Relaxed crystal structures

CuPtF6 (P-1), relaxed in r2SCAN+rVV10:
{"group": "P-1", "cell": {"a": 4.835, "b": 4.853, "c": 9.638, "alpha": 75.62, "beta": 74.93, "gamma": 60.23}, "sites": [["Cu", "1a", 0, 0, 0], ["Cu", "1h", 0.5, 0.5, 0.5], ["Pt", "2i", 0.2387, 0.2825, 0.2498], ["F", "2i", 0.0458, 0.3482, 0.8751], ["F", "2i", 0.1347, 0.7608, 0.626], ["F", "2i", 0.2048, 0.5615, 0.3755], ["F", "2i", 0.2762, -0.0002, 0.1272], ["F", "2i", 0.3904, 0.6857, 0.8731], ["F", "2i", 0.5141, 0.9189, 0.3705]]}

PbCuF4 (P4/mbm), relaxed in r2SCAN+rVV10:
{"group": "P4/mbm", "cell": {"a": 5.598, "c": 5.508}, "sites": [["Pb", "2a", 0, 0, 0], ["Cu", "2c", 0, 0.5, 0.5], ["F", "8k", 0.1722, 0.6722, 0.2625]]}

CsCuF3 (I4/mcm), relaxed in r2SCAN+rVV10:
{"group": "I4/mcm", "cell": {"a": 6.326, "c": 7.873}, "sites": [["Cs", "4a", 0, 0, 0.25], ["Cu", "4d", 0, 0.5, 0], ["F", "4b", 0, 0.5, 0.25], ["F", "8h", 0.2073, 0.7073, 0]]}

CsCuF3 (P4/mbm), relaxed in r2SCAN+rVV10:
{"group": "P4/mbm", "cell": {"a": 6.322, "c": 3.939}, "sites": [["Cs", "2a", 0, 0, 0], ["Cu", "2c", 0, 0.5, 0.5], ["F", "2d", 0, 0.5, 0], ["F", "4h", 0.2075, 0.7075, 0.5]]}

K2CuF4 (P21/c), relaxed in r2SCAN:
{"group": "P2_1/c", "cell": {"a": 3.609, "b": 9.956, "c": 6.268, "beta": 91.55}, "sites": [["Cu", "2a", 0, 0, 0], ["K", "4e", 0.4814, 0.1799, 0.5825], ["F", "4e", 0.3617, 0.054, 0.2112], ["F", "4e", -0.0139, 0.1753, 0.8853]]}
